Relaxed structures: amorphous SiO2/HfO2 with an oxide layer of 50% Ba and 50% Lu

Each slab has the added oxide between SiO2 below and HfO2 above. Learned potentials melted, quenched and relaxed it. DFT then relaxed only its middle, for up to 12 steps.

A slab (Ba4Hf24Lu4O106Si24), relaxed in r2SCAN:
162
Lattice="10.5 0 0 0 10.5 0 0 0 30" pbc="T T F"
O 7.506 3.908 5.399
O 5.923 6.235 5.589
O 10.264 2.8 5.676
Si 8.931 3.667 6.185
O 4.933 3.802 6.232
Si 6.281 4.722 6.16
O 3.517 6.931 6.218
O 5.306 8.948 6.231
O 1.143 0.468 6.306
O 2.437 2.69 6.313
O 4.754 1.205 6.524
O 9.44 5.187 6.495
Si 5.055 7.336 6.454
Si 0.943 2.064 6.592
O 1.452 8.335 6.713
Si 3.985 2.627 6.861
O 1.377 5.684 7.037
Si 2.263 7.018 7.221
Si 4.836 10.209 7.189
Si 1.723 9.815 7.291
O 8.547 2.899 7.568
O 6.855 5.044 7.649
O 3.308 9.922 7.616
Si 10.419 5.594 7.716
O 5.298 7.05 8.041
O 0.447 2.175 8.161
O 3.798 2.827 8.466
O 10.167 6.987 8.493
O 5.816 10.239 8.495
Si 6.586 6.3 8.634
Si 9.658 3 8.746
O 7.691 7.498 8.699
O 1.031 9.946 8.713
O 2.628 7.058 8.801
O 10.247 4.505 8.898
Si 9.049 7.461 9.563
Si 3.998 2.485 10.07
O 6.38 5.754 10.098
Si 3.047 7.954 10.109
O 3.593 9.608 10.115
Si 5.296 10.243 10.065
O 9.101 2.53 10.169
O 9.55 8.916 10.166
Si 0.619 9.377 10.164
O 5.152 1.335 10.324
O 2.686 1.645 10.619
O 1.502 8.101 10.657
O 8.839 6.462 10.812
O 4.221 3.725 11.018
O 3.976 7.184 11.089
O 6.104 9.404 11.127
O 1.032 10.434 11.314
Si 2.663 0.245 11.431
Si 7.394 5.827 11.367
Si 8.477 2.871 11.657
O 7.616 4.257 11.67
Ba 2.415 5.213 12.02
O 7.544 1.718 12.213
O 6.818 6.751 12.497
O 3.576 10.297 12.608
O 9.735 3.155 12.668
Ba 8.289 9.867 12.687
Lu 5.135 8.043 12.803
Ba 5.372 2.972 13.342
O 4.016 6.494 13.689
O 2.721 3.48 13.862
Si 9.426 3.197 14.292
O 8.068 4.113 14.474
O 6.421 8.714 14.455
O 1.131 9.919 14.699
O 9.276 1.716 14.874
O 0.225 4.031 14.897
O 8.919 8.955 15.146
Si 1.81 3.532 15.175
O 5.674 4.867 15.384
O 7.805 6.568 15.506
O 2.239 7.503 15.514
Si 7.266 5.005 15.637
Hf 3.869 6.086 15.59
Si 7.499 8.214 15.552
Si 2.005 9.079 15.762
Lu 10.061 0.071 15.949
O 1.63 2.098 15.955
O 2.409 4.712 16.143
O 3.358 9.855 16.307
Ba 10.487 6.465 16.555
O 4.713 7.136 16.936
O 7.893 4.382 16.988
O 0.903 9.202 17.039
Hf 2.977 1.243 17.141
O 4.513 2.325 17.136
O 7.316 8.593 17.12
Lu 4.316 8.715 18.227
O 9.527 10.454 18.642
O 2.309 2.462 18.701
Lu 4.217 3.794 18.74
O 2.408 7.788 18.732
O 9.718 2.667 18.823
O 9.788 5.194 18.836
O 9.7 7.891 18.793
O 2.657 10.44 18.788
Hf 8.04 3.953 18.945
O 6.127 4.778 18.934
O 2.442 5.065 18.924
O 6.052 10.029 18.922
Hf 7.927 9.104 18.96
Hf 0.901 9.028 19.148
Hf 0.851 3.778 19.385
O 7.531 2.212 19.942
O 4.583 7.434 19.988
O 4.472 2.214 20.138
O 7.621 7.481 20.142
Hf 9.542 1.209 20.284
Hf 2.669 6.486 20.314
Hf 5.98 0.874 20.403
Hf 2.654 1.167 20.421
Hf 6.026 6.147 20.408
Hf 9.618 6.519 20.381
O 0.861 7.593 20.667
O 0.791 10.339 20.747
O 0.839 2.332 20.769
O 7.975 5.01 20.785
O 7.926 10.294 20.806
O 4.277 5.049 20.867
O 0.781 5.091 20.907
O 4.243 10.336 20.949
O 2.576 0.968 22.511
O 6.077 0.972 22.511
O 9.578 0.967 22.512
O 2.575 6.216 22.495
O 6.073 6.22 22.494
O 9.579 6.216 22.498
O 2.576 3.686 22.695
O 6.078 3.691 22.698
O 9.58 3.686 22.693
O 2.576 8.941 22.702
O 6.078 8.945 22.705
O 9.576 8.941 22.702
Hf 0.829 4.803 22.977
Hf 4.326 4.802 22.976
Hf 7.83 4.803 22.974
Hf 0.827 10.055 22.994
Hf 4.327 10.055 22.993
Hf 7.828 10.056 22.995
Hf 2.577 2.218 24.093
Hf 6.078 2.22 24.093
Hf 9.579 2.22 24.092
Hf 2.575 7.462 24.084
Hf 6.076 7.463 24.084
Hf 9.576 7.464 24.085
O 7.825 6.168 24.448
O 0.83 0.921 24.47
O 4.328 0.921 24.468
O 7.828 0.923 24.47
O 0.827 3.365 24.511
O 4.326 3.363 24.509
O 7.83 3.365 24.508
O 0.83 6.167 24.453
O 4.325 6.165 24.452
O 0.825 8.608 24.515
O 4.325 8.607 24.513
O 7.827 8.608 24.517

A slab (Ba4Hf24Lu4O106Si24), relaxed in r2SCAN:
162
Lattice="10.5 0 0 0 10.5 0 0 0 29" pbc="T T F"
O 0.204 5.249 5.097
O 2.096 7.242 5.23
O 9.776 2.42 5.352
O 7.37 8.236 5.436
O 7.091 1.838 5.498
O 10 7.893 5.453
O 4.869 7.239 5.566
O 8.949 10.359 5.561
Si 0.604 6.722 5.718
Si 10.411 3.842 5.934
Si 8.625 1.405 5.984
Si 8.78 8.806 6.034
O 4.255 3.054 6.102
Si 3.409 7.758 6.075
O 3.461 9.398 6.1
Si 6.324 7.329 6.288
Si 5.748 2.313 6.385
O 1.421 3.504 6.517
O 7.015 5.874 6.477
O 9.135 4.276 6.847
O 5.224 0.851 6.906
Si 2.862 2.906 7.024
Si 3.783 0.12 7.131
O 2.651 1.291 7.093
O 6.499 3.457 7.257
Si 7.624 4.631 7.301
O 0.657 6.54 7.335
O 8.755 1.414 7.627
O 3.221 7.095 7.553
O 8.639 8.682 7.683
O 6.136 8.044 7.752
Si 1.826 6.92 8.377
O 3.176 3.6 8.482
Si 7.291 8.768 8.642
O 3.758 9.966 8.592
O 7.843 4.937 8.865
O 7.026 10.352 8.89
Si 8.169 1.064 9.103
O 1.619 8.332 9.084
O 1.884 5.745 9.453
Si 2.566 9.53 9.647
O 7.42 2.392 9.749
Si 2.385 4.241 9.703
O 1.455 0.144 9.992
O 9.415 0.605 9.97
O 7.563 8.004 10.043
O 1.194 3.225 10.098
Si 7.383 4.004 10.148
O 3.409 4.404 10.921
Si 0.137 0.064 11.024
O 6.123 4.541 10.951
O 3.299 8.95 11.009
O 9.767 9.13 11.291
Si 8.556 8.084 11.369
O 8.419 3.987 11.479
O 9.12 6.563 11.568
Si 0.851 2.951 11.658
Ba 5.063 6.761 11.836
O 0.138 1.541 11.876
O 4.8 2.407 12.187
Si 3.664 3.478 12.244
O 0.241 4.386 12.169
Si 9.262 5.121 12.335
O 1.282 9.939 12.392
O 2.193 2.846 12.595
O 7.52 8.533 12.556
Si 2.673 9.135 12.553
O 8.283 1.187 12.939
Lu 6.74 2.789 12.85
O 3.913 4.729 13.282
O 3.788 10.044 13.332
O 2.698 7.752 13.361
Hf 7.548 10.188 13.757
O 9.026 5.255 13.89
O 5.958 0.918 14.001
O 6.198 4.111 14.425
Si 4.505 0.383 14.51
Ba 1.319 5.264 14.518
Ba 0.766 0.707 14.595
Si 4.824 4.933 14.676
O 5.052 6.525 14.763
O 3.526 1.525 15.019
O 8.733 9.815 15.247
Lu 3.437 7.995 15.67
O 4.961 9.809 15.655
O 1.303 3.04 15.812
O 3.852 4.361 15.813
O 2.018 9.597 16.199
Ba 7.71 5.649 16.265
O 1.99 6.662 16.428
Hf 3.157 2.686 16.647
O 8.361 3.18 17.01
Hf 8.702 9.521 17.245
Lu 0.052 2.833 17.468
O 7.141 0.546 17.628
O 9.961 0.647 17.637
O 4.772 1.574 17.627
O 4.472 8.124 17.584
O 7.126 8.304 17.598
O 10.277 8.323 17.581
Hf 5.332 10.028 17.729
O 10.353 4.981 17.762
O 1.909 1.49 17.883
O 5.9 4.428 17.858
Hf 6.768 2.6 18.068
Hf 1.379 9.972 18.068
Hf 1.126 6.65 18.218
O 3.142 3.592 18.515
O 3.477 10.139 18.881
O 3.047 6.151 19.095
O 1.876 8.299 19.082
O 8.041 6.132 19.196
Hf 4.569 4.758 19.302
Lu 3.436 1.673 19.546
Hf 3.83 8.022 19.477
O 8.42 9.622 19.455
Hf 9.269 0.953 19.634
O 8.025 2.668 19.605
Hf 9.345 4.709 19.56
Hf 7.291 7.943 19.595
O 0.05 2.839 19.768
O 5.681 9.343 19.763
O 5.287 2.887 19.975
O 0.213 6.117 20.027
O 5.51 6.597 19.979
O 0.443 10.346 19.969
O 4.197 1.116 21.617
O 9.448 1.117 21.616
O 4.197 4.617 21.618
O 9.448 4.615 21.613
O 4.197 8.115 21.615
O 9.447 8.122 21.615
O 1.476 1.121 21.81
O 6.726 1.114 21.815
O 1.476 4.619 21.812
O 6.724 4.613 21.812
O 1.475 8.121 21.807
O 6.725 8.117 21.813
Hf 0.362 2.869 22.098
Hf 5.61 2.863 22.102
Hf 0.361 6.371 22.095
Hf 5.611 6.365 22.1
Hf 0.358 9.871 22.096
Hf 5.611 9.866 22.101
Hf 2.945 1.117 23.202
Hf 8.198 1.115 23.203
Hf 2.947 4.618 23.203
Hf 8.198 4.615 23.199
Hf 2.945 8.119 23.198
Hf 8.198 8.118 23.201
O 1.8 2.87 23.627
O 4.242 2.866 23.575
O 7.051 2.866 23.629
O 9.493 2.869 23.572
O 1.801 6.371 23.622
O 4.244 6.37 23.575
O 7.053 6.365 23.624
O 9.494 6.37 23.569
O 1.794 9.87 23.626
O 4.236 9.866 23.569
O 7.046 9.867 23.634
O 9.489 9.871 23.571

A slab (Ba4Hf24Lu4O106Si24), relaxed in r2SCAN:
162
Lattice="10.5 0 0 0 10.5 0 0 0 29" pbc="T T F"
O 7.592 0.254 5.108
O 5.003 0.852 5.098
O 8.409 8.034 5.113
O 10.147 10.115 5.334
O 2.281 0.068 5.384
O 4.732 4.597 5.548
O 7.334 5.437 5.485
Si 8.635 9.6 5.635
O 6.743 2.852 5.653
Si 6.46 1.243 5.768
O 2.041 4.934 5.821
Si 3.574 0.929 5.896
O 3.147 2.494 5.851
O 9.927 5.965 5.918
Si 8.407 6.592 5.943
Si 6.264 4.363 6.103
Si 3.355 4.049 6.236
Si 0.918 10.482 6.282
Si 0.693 5.272 6.689
O 0.814 1.424 7.005
O 8.428 9.501 7.244
O 3.861 0.274 7.372
O 6.341 0.931 7.36
O 0.218 3.897 7.354
O 7.872 6.981 7.435
O 0.94 9.397 7.486
O 5.873 8.886 7.551
O 6.105 4.55 7.735
O 3.555 4.084 7.862
O 1.153 6.205 7.917
Si 7.405 8.448 7.94
Si 5.293 10.36 8.013
Si 0.314 2.493 8.095
O 9.287 2.164 8.488
Si 4.897 4.13 8.775
Si 1.227 9.562 9.111
O 1.262 2.432 9.398
O 5.137 2.659 9.36
Si 1.551 6.689 9.368
O 3.15 6.975 9.489
O 7.461 8.356 9.571
O 5.415 10.486 9.585
O 0.847 8.11 9.718
O 2.65 10.145 9.694
O 0.157 0.048 9.865
O 4.983 5.176 9.944
Si 8.568 2.488 10.019
Si 5.641 1.444 10.278
O 7.266 1.557 10.421
O 8.142 3.988 10.376
O 1.113 5.584 10.442
Si 0.684 1.445 10.555
Si 4.192 6.4 10.585
O 5.285 7.485 11.034
Si 6.938 7.737 11.006
O 9.803 2.11 11.115
Si 3.144 0.196 11.219
O 7.752 6.375 11.314
O 4.439 1.275 11.39
O 1.839 1.148 11.63
Si 7.789 4.785 11.845
O 3.388 5.781 11.844
Si 1.74 5.482 11.942
O 7.048 8.777 12.212
O 3.352 9.465 12.159
O 1.62 4.023 12.521
O 6.391 4.353 12.499
Ba 9.814 8.948 12.549
O 1.249 6.815 12.727
O 9.045 4.549 12.834
Lu 5.011 8.785 13.294
Lu 10.412 3.021 13.454
O 10.316 0.77 13.598
Ba 4.228 3.793 13.657
Si 1.721 7.132 14.316
O 5.236 0.074 14.373
O 3.327 7.511 14.462
O 0.717 8.319 14.695
O 8.222 10.082 14.791
Si 9.295 0.8 14.87
O 8.787 2.331 14.881
O 1.465 5.692 15.008
O 1.334 2.995 15.156
O 6.064 8.053 15.187
Hf 6.303 9.895 15.847
Ba 7.602 4.324 15.992
O 4.97 5.055 16.041
O 10.203 0.516 16.249
Lu 1.745 1.311 16.397
Lu 4.434 7.13 16.354
Ba 9.51 8.273 16.521
Hf 1.181 4.503 16.639
O 9.943 5.425 16.954
O 4.737 9.399 17.105
O 2.599 5.828 17.318
O 7.609 10.234 17.426
O 2.825 3.041 17.52
O 5.586 2.703 17.573
O 0.502 2.565 17.659
O 8.216 2.694 17.923
Hf 4.468 4.302 17.891
O 7.707 6.382 17.873
O 2.17 10.142 17.872
Hf 9.528 1.231 18.177
O 4.65 6.411 18.469
O 9.753 9.691 18.677
Hf 9.592 5.966 18.922
O 0.663 7.459 19.031
Hf 4.298 9.895 18.991
O 0.862 4.763 19.061
Hf 6.747 2.527 19.232
O 5.859 0.606 19.348
Hf 2.402 6.322 19.263
Hf 1.808 2.739 19.366
O 5.948 4.434 19.385
Hf 6.515 6.451 19.443
O 5.855 8.476 19.43
Hf 7.52 9.661 19.362
Hf 1.114 9.613 19.453
O 0.525 1.133 19.668
O 3.19 1.069 19.832
O 3.228 4.433 19.8
O 3.046 8.299 19.793
O 8.299 1.053 19.88
O 8.523 4.711 19.919
O 8.372 7.78 19.874
O 1.909 2.79 21.478
O 7.158 2.793 21.489
O 1.907 6.294 21.482
O 7.154 6.295 21.495
O 1.905 9.785 21.478
O 7.152 9.789 21.491
O 4.438 2.789 21.679
O 9.685 2.791 21.683
O 4.437 6.289 21.676
O 9.683 6.291 21.683
O 4.434 9.787 21.684
O 9.681 9.786 21.687
Hf 3.325 1.037 21.961
Hf 8.573 1.038 21.973
Hf 3.323 4.538 21.961
Hf 8.571 4.539 21.976
Hf 3.32 8.037 21.964
Hf 8.567 8.039 21.977
Hf 0.663 2.787 23.067
Hf 5.908 2.787 23.073
Hf 0.658 6.287 23.069
Hf 5.902 6.288 23.076
Hf 0.661 9.785 23.068
Hf 5.906 9.787 23.076
O 1.956 1.035 23.432
O 7.203 1.04 23.444
O 1.956 4.534 23.435
O 1.956 8.04 23.442
O 4.761 1.039 23.495
O 10.016 1.039 23.496
O 4.76 4.541 23.493
O 7.202 4.535 23.45
O 10.015 4.541 23.497
O 4.759 8.035 23.495
O 7.203 8.043 23.456
O 10.014 8.035 23.5

A slab (Ba4Hf24Lu4O106Si24), relaxed in r2SCAN:
162
Lattice="10.5 0 0 0 10.5 0 0 0 29" pbc="T T F"
O 1.678 7.81 5.014
O 2.26 10.498 5.247
O 1.025 2.388 5.457
O 1.518 5.007 5.512
O 9.948 6.637 5.479
O 4.038 8.484 5.666
O 7.526 5.428 5.785
Si 1.042 6.544 5.796
Si 2.509 8.99 5.772
Si 2.102 1.363 6.122
O 3.497 2.172 6.112
O 5.216 6.1 6.147
O 5.747 3.474 6.187
Si 0.705 3.779 6.231
O 9.637 4.157 6.205
O 5.687 0.768 6.272
Si 9.001 5.64 6.334
Si 6.244 4.941 6.633
Si 4.978 2.168 6.726
Si 4.938 7.596 6.675
O 6.199 8.6 6.947
O 2.074 9.091 7.325
O 1.365 6.654 7.395
Si 6.011 10.142 7.413
O 1.629 1.094 7.67
O 0.963 3.523 7.834
O 8.922 6.267 7.825
O 4.189 7.248 8.043
O 7.383 0.137 8.081
O 9.574 1.588 8.13
O 6.573 4.87 8.24
Si 1.471 7.997 8.32
O 4.911 2.234 8.369
O 4.709 10.22 8.439
Si 0.591 2.062 8.474
O 10.448 8.305 8.747
O 3.646 4.797 8.835
Si 8.236 1.189 8.949
O 7.543 2.623 9.108
Si 9.431 7.073 9.125
Si 3.664 6.38 9.278
Si 4.278 3.384 9.431
Si 6.952 4.017 9.559
O 2.311 7.328 9.59
O 0.773 1.944 10.048
O 8.235 7.754 9.995
Si 4.348 10.313 10.024
O 2.774 0.231 10.149
O 10.159 5.976 10.102
O 8.458 0.53 10.39
O 3.153 2.821 10.396
O 5.561 3.79 10.351
O 7.892 4.771 10.621
O 4.65 6.403 10.566
O 5.253 0.847 10.849
Si 2.161 1.622 10.831
O 4.406 8.879 10.794
Si 9.302 5.267 11.296
Si 8.084 7.866 11.623
Si 4.904 7.604 11.665
Si 8.406 0.365 12.003
O 10.066 4.048 11.993
O 6.508 7.724 11.994
O 8.764 9.235 12.194
O 8.836 6.539 12.251
O 1.931 1.372 12.353
Si 5.38 0.959 12.537
Ba 2.101 9.322 12.521
O 9.487 1.401 12.615
O 6.985 0.565 12.702
O 4.1 7.181 12.98
O 5.057 2.419 13.069
Ba 6.023 4.685 13.076
Si 9.584 2.959 13.2
O 4.481 10.324 13.223
O 8.163 3.492 13.702
O 0.062 3.066 14.473
Ba 2.661 2.311 14.638
O 2.536 8.685 14.778
Lu 3.013 6.372 14.889
O 4.154 4.591 14.999
Ba 5.198 9.472 15.605
Lu 8.88 3.548 15.937
O 7.321 4.953 16.08
O 1.101 6.696 16.085
O 4.401 1.533 16.237
O 7.416 2.061 16.263
Lu 5.674 3.501 16.285
O 3.722 7.269 16.546
Hf 1.834 8.672 16.572
O 0.848 10.377 16.571
O 9.522 2.34 17.786
O 9.507 4.849 17.773
O 3.152 9.8 17.758
O 5.883 7.573 17.932
O 2.245 2.028 18.028
O 2.454 4.97 18.018
O 5.559 4.957 18.004
Hf 0.633 6.075 17.993
O 5.987 10.359 17.968
Hf 7.59 1.237 18.131
Lu 7.61 6.237 18.069
O 9.125 10.334 18.07
Hf 0.456 0.996 18.189
Hf 4.142 1.18 18.191
O 5.807 2.407 18.17
Hf 4.149 6.413 18.349
O 9.709 7.503 18.295
O 1.92 7.61 18.523
Hf 9.41 3.695 19.546
Hf 5.968 8.967 19.496
Hf 2.318 3.62 19.559
Hf 9.188 9.015 19.556
Hf 2.656 9.098 19.643
O 7.718 2.573 19.674
Hf 5.818 3.77 19.651
O 7.608 7.83 19.733
O 0.553 2.515 19.834
O 4.038 2.604 19.781
O 4.208 7.83 19.826
O 0.713 10.091 19.789
O 7.619 5.073 19.923
O 0.591 5.144 19.952
O 4.179 10.427 20.019
O 7.573 10.361 20.047
O 4.119 5.129 20.084
O 2.38 3.969 21.689
O 5.883 3.969 21.69
O 9.383 3.971 21.692
O 2.382 9.22 21.677
O 5.879 9.222 21.678
O 9.383 9.225 21.676
O 2.381 1.246 21.872
O 5.881 1.246 21.876
O 9.382 1.25 21.873
O 2.382 6.493 21.883
O 5.883 6.494 21.881
O 9.382 6.496 21.872
Hf 0.631 0.131 22.159
Hf 4.13 0.13 22.158
Hf 7.632 0.133 22.159
Hf 0.631 5.379 22.172
Hf 4.132 5.38 22.174
Hf 7.633 5.379 22.174
Hf 2.382 2.712 23.268
Hf 5.882 2.712 23.27
Hf 9.382 2.712 23.272
Hf 2.382 7.968 23.265
Hf 5.883 7.968 23.264
Hf 9.383 7.967 23.259
O 0.633 4.005 23.644
O 4.13 4.005 23.643
O 7.631 4.005 23.646
O 0.63 9.258 23.63
O 4.13 9.259 23.631
O 7.628 9.258 23.627
O 0.631 1.562 23.69
O 4.13 1.563 23.688
O 7.631 1.563 23.692
O 0.627 6.818 23.694
O 4.132 6.818 23.697
O 7.635 6.819 23.694

A slab (Ba4Hf24Lu4O106Si24), relaxed in r2SCAN:
162
Lattice="10.5 0 0 0 10.5 0 0 0 30" pbc="T T F"
O 0.426 2.668 5.427
O 3.056 2.138 5.549
O 5.72 2.302 5.492
O 8.345 2.953 5.58
O 6.562 4.777 6.058
Si 6.883 3.196 6.187
Si 4.426 1.811 6.34
Si 9.728 3.36 6.288
Si 1.737 2.535 6.383
O 10.031 4.957 6.413
O 4.343 6.039 6.382
O 3.531 8.483 6.46
O 1.696 6.511 6.561
O 4.562 0.267 6.717
Si 3.181 6.99 6.962
Si 5.746 5.693 7.107
O 1.871 3.975 7.151
Si 0.891 5.282 7.253
O 1.403 1.349 7.459
O 6.633 6.939 7.595
Si 4.098 9.515 7.583
O 4.299 2.592 7.763
O 6.863 2.815 7.782
O 9.836 2.84 7.842
O 9.449 0.381 8.317
Si 0.095 1.511 8.415
O 5.412 4.876 8.468
O 5.341 8.984 8.472
Si 5.512 3.273 8.582
O 3.284 7.019 8.597
O 7.892 8.933 8.644
O 2.936 9.624 8.735
O 0.522 5.616 8.791
Si 6.588 8.017 8.799
Si 8.634 10.086 9.415
Si 2.742 8.251 9.603
O 0.576 1.524 9.93
O 1.172 7.925 9.851
O 5.575 2.6 10.027
Si 0.552 6.454 10.188
O 6.308 7.371 10.209
O 3.01 2.332 10.634
O 9.517 6.664 10.665
O 8.467 10.393 10.894
O 3.462 8.524 11.033
Si 1.646 1.607 11.134
Si 4.533 2.012 11.11
O 4.679 0.399 11.304
O 1.401 5.775 11.394
O 4.807 5.319 11.49
Si 5.968 6.469 11.545
O 7.282 5.517 11.602
O 2.078 0.163 11.724
O 9.476 4.322 11.799
Si 8.816 5.813 11.871
Si 3.51 9.879 11.984
O 0.904 2.463 12.263
O 4.889 2.768 12.489
O 5.74 7.485 12.719
Si 4.572 4.353 12.802
Si 10.33 3.484 12.868
Ba 6.892 9.716 12.883
O 2.977 4.397 13.024
Si 1.834 5.553 12.983
O 8.969 6.718 13.211
O 3.913 9.717 13.509
O 0.619 4.646 13.709
O 2.168 6.812 13.843
O 9.362 2.717 13.866
O 5.37 4.816 14.101
O 7.851 0.641 14.696
Si 8.541 6.878 14.802
Ba 4.356 7.338 14.883
O 7.269 7.864 15.036
Si 9.083 1.627 15.066
O 10.424 0.819 15.43
O 8.207 5.395 15.387
O 9.792 7.457 15.666
Ba 3.342 0.855 15.817
Lu 6.438 4.14 15.806
O 5.432 2.317 16.138
O 8.445 2.596 16.253
Ba 10.375 4.603 16.257
Lu 10.396 9.392 16.474
Lu 6.881 0.943 16.674
O 5.434 5.491 17.07
O 5.531 9.723 17.064
O 1.816 9.863 17.099
Lu 7.079 8.121 17.188
O 8.442 9.792 17.237
O 7.604 6.564 18.641
O 3.516 0.901 18.761
O 6.985 1.025 18.824
O 10.436 8.854 18.83
O 10.452 0.848 18.873
O 3.355 3.649 18.887
O 10.467 3.669 18.921
O 6.995 3.9 18.945
Hf 5.022 4.916 18.934
O 0.03 6.111 18.869
O 3.274 6.142 18.888
O 3.521 8.878 19.029
Hf 1.778 10.154 19.1
O 6.936 8.997 19.182
Hf 5.148 10.14 19.222
Hf 8.758 10.228 19.29
Hf 8.762 5.01 19.396
Hf 1.702 4.962 19.458
O 5.345 6.385 20.309
Hf 3.499 2.247 20.403
Hf 10.482 2.225 20.416
Hf 6.93 2.38 20.413
Hf 0.006 7.565 20.432
Hf 3.497 7.509 20.453
Hf 7.045 7.503 20.499
O 5.235 1.125 20.649
O 1.755 1.153 20.594
O 8.689 1.194 20.696
O 5.182 3.653 20.824
O 1.698 6.373 20.849
O 1.687 8.887 20.833
O 1.711 3.633 20.945
O 8.714 3.664 20.918
O 8.779 6.341 20.872
O 5.196 8.852 20.941
O 8.808 8.898 20.89
O 3.476 2.491 22.577
O 6.984 2.489 22.581
O 10.474 2.491 22.58
O 3.475 7.743 22.57
O 6.979 7.738 22.572
O 10.473 7.743 22.57
O 3.473 5.016 22.773
O 6.976 5.016 22.773
O 10.472 5.017 22.772
O 3.478 10.27 22.766
O 6.977 10.266 22.762
O 10.473 10.27 22.764
Hf 8.725 9.149 23.05
Hf 1.721 3.902 23.063
Hf 5.224 3.904 23.064
Hf 8.724 3.898 23.067
Hf 1.724 9.155 23.05
Hf 5.226 9.152 23.054
Hf 3.477 1.238 24.159
Hf 6.977 1.231 24.159
Hf 10.474 1.234 24.16
Hf 3.472 6.492 24.157
Hf 6.975 6.488 24.159
Hf 10.473 6.49 24.156
O 1.726 2.529 24.534
O 5.224 2.53 24.534
O 8.725 2.526 24.542
O 1.721 7.783 24.523
O 5.22 7.784 24.529
O 8.724 7.781 24.528
O 1.724 0.088 24.579
O 5.229 0.088 24.582
O 8.723 0.083 24.58
O 1.721 5.341 24.587
O 5.224 5.344 24.586
O 8.722 5.339 24.59

A slab (Ba4Hf24Lu4O106Si24), relaxed in r2SCAN:
162
Lattice="10.5 0 0 0 10.5 0 0 0 30" pbc="T T F"
O 8.34 2.939 5.477
O 9.342 5.638 5.716
O 2.795 9.296 5.907
O 0.24 7.899 6.04
O 4.373 0.968 6.065
O 0.444 3.66 6.075
Si 9.357 4.074 6.163
O 2.63 5.498 6.181
O 7.881 7.636 6.437
O 5.598 9.187 6.487
O 5.832 3.13 6.605
Si 9.432 7.019 6.584
Si 4.148 9.952 6.612
O 2.979 3.093 6.681
Si 1.805 4.212 6.806
O 5.072 6.774 6.774
Si 1.552 8.604 6.779
Si 4.413 2.364 6.913
Si 7.42 2.819 6.885
Si 6.339 7.835 7.051
Si 3.541 6.37 7.229
O 8.438 3.956 7.561
O 2.469 7.542 7.644
O 0.802 9.751 7.643
O 7.462 1.465 7.818
O 9.897 6.681 8.124
O 3.784 10.035 8.205
O 1.189 4.68 8.263
O 4.423 2.023 8.501
O 3.766 5.393 8.504
O 6.7 7.83 8.629
Si 0.62 0.262 8.882
O 9.77 1.144 8.869
O 1.883 1.278 8.883
Si 3.447 0.871 9.066
Si 0.252 5.694 9.124
Si 8.202 1.289 9.273
O 7.496 5.581 9.948
O 1 6.882 9.905
Si 6.656 6.981 10.011
O 8.056 2.757 10.066
O 9.937 4.704 10.122
Si 4.062 5.396 10.098
O 7.912 10.462 10.19
O 0.836 10.027 10.331
O 4.378 3.869 10.433
O 5.146 6.561 10.392
O 3.442 0.29 10.591
Si 8.377 4.314 10.567
O 7.014 8.105 11.133
O 2.884 5.793 11.163
Si 1.79 7.002 11.292
Si 2.146 10.063 11.335
O 2.525 8.436 11.535
Si 7.891 9.454 11.525
O 5.558 1.939 11.687
Si 4.657 3.291 11.941
O 8.396 4.413 12.167
O 9.152 8.806 12.283
O 0.805 6.533 12.456
Ba 0.899 3.791 12.636
O 5.519 4.474 12.637
O 7 10.326 12.599
O 3.316 2.874 12.721
O 1.938 0.244 12.75
Si 6.155 1.212 13.004
Hf 9.696 7.188 13.549
Ba 5.02 8.384 13.455
O 7.048 2.319 13.773
Hf 7.047 4.534 13.878
O 5.005 0.561 13.953
O 7.863 6.581 14.209
Lu 2.954 1.339 14.299
O 10.159 5.032 14.411
O 0.192 7.998 14.904
O 2.128 3.122 15.317
O 5.732 4.983 15.308
O 1.23 0.726 15.522
O 8.091 3.901 15.654
O 3.253 9.13 15.698
Si 9.521 4.668 15.83
O 5.763 8.264 15.856
Ba 7.572 0.902 16.026
Lu 0.99 9.349 16.303
Lu 7.706 7.459 16.48
Ba 2.375 5.574 16.601
O 9.294 6.011 16.691
O 5.343 2.47 16.846
Si 4.464 8.773 16.753
O 8.961 9.252 16.757
Hf 1.151 2.205 16.86
O 0.02 3.97 16.861
Hf 6.338 4.318 17.085
O 9.752 1.511 17.395
O 5.131 10.115 17.487
O 6.665 6.152 17.823
O 3.85 7.675 17.796
O 2.394 1.037 18.082
O 2.467 3.603 18.13
Hf 4.111 2.271 18.404
O 7.942 3.869 18.404
O 0.801 9.37 18.475
O 7.489 0.304 18.63
Hf 9.52 5.475 18.707
O 8.755 7.49 18.675
Hf 9.328 9.523 18.786
O 5.189 3.951 18.89
O 0.904 5.811 18.863
Si 5.929 10.351 18.955
Hf 9.074 2.177 19.214
O 5.105 1.054 19.608
O 5.797 8.863 19.616
O 10.309 3.657 19.683
O 10.231 0.682 19.918
Hf 1.749 0.339 19.977
Hf 1.771 4.211 20.025
Lu 3.922 7.482 19.959
Hf 7.221 7.474 20.119
Hf 6.665 4.318 20.223
O 2.641 2.282 20.431
O 5.697 6.152 20.39
O 8.285 5.649 20.464
O 2.914 9.344 20.532
O 7.746 2.533 20.612
O 2.954 5.69 20.583
O 8.376 9.102 20.566
O 1.609 0.559 22.242
O 6.86 0.558 22.232
O 1.609 4.057 22.241
O 6.861 4.057 22.231
O 1.61 7.556 22.242
O 6.862 7.556 22.231
O 4.135 0.553 22.437
O 9.387 0.552 22.433
O 4.135 4.053 22.437
O 9.388 4.054 22.432
O 4.135 7.552 22.435
O 9.389 7.554 22.43
Hf 3.022 2.303 22.729
Hf 8.274 2.303 22.717
Hf 3.022 5.802 22.728
Hf 8.274 5.803 22.716
Hf 3.023 9.302 22.727
Hf 8.275 9.303 22.716
Hf 0.357 0.552 23.824
Hf 5.611 0.551 23.819
Hf 0.357 4.052 23.824
Hf 5.611 4.052 23.818
Hf 0.357 7.552 23.824
Hf 5.611 7.551 23.817
O 1.651 2.306 24.201
O 4.465 2.302 24.25
O 6.904 2.305 24.189
O 9.711 2.303 24.244
O 1.651 5.803 24.2
O 4.464 5.802 24.249
O 6.904 5.805 24.187
O 9.71 5.804 24.246
O 1.652 9.305 24.198
O 4.464 9.302 24.249
O 6.903 9.304 24.186
O 9.71 9.301 24.246
